Relaxed crystal structures

Sc3PdAl3Si2 (P-62m), relaxed in r2SCAN:
{"group": "P-62m", "cell": {"a": 6.61, "c": 4.059}, "sites": [["Sc", "3f", 0.4208, 0, 0], ["Pd", "1a", 0, 0, 0], ["Al", "3g", 0.7569, 0, 0.5], ["Si", "2d", "1/3", "2/3", 0.5]]}

Sr4GaSi3 (Amm2), relaxed in r2SCAN:
{"group": "Amm2", "cell": {"a": 8.26, "b": 4.809, "c": 11.507}, "sites": [["Sr", "2a", 0, 0, 0.003], ["Sr", "2b", 0.5, 0, 1.0009], ["Sr", "4c", 0.2553, 0, 0.279], ["Ga", "2a", 0, 0, 0.7079], ["Si", "2b", 0.5, 0, 0.6998], ["Si", "4c", 0.2538, 0, 0.5764]]}
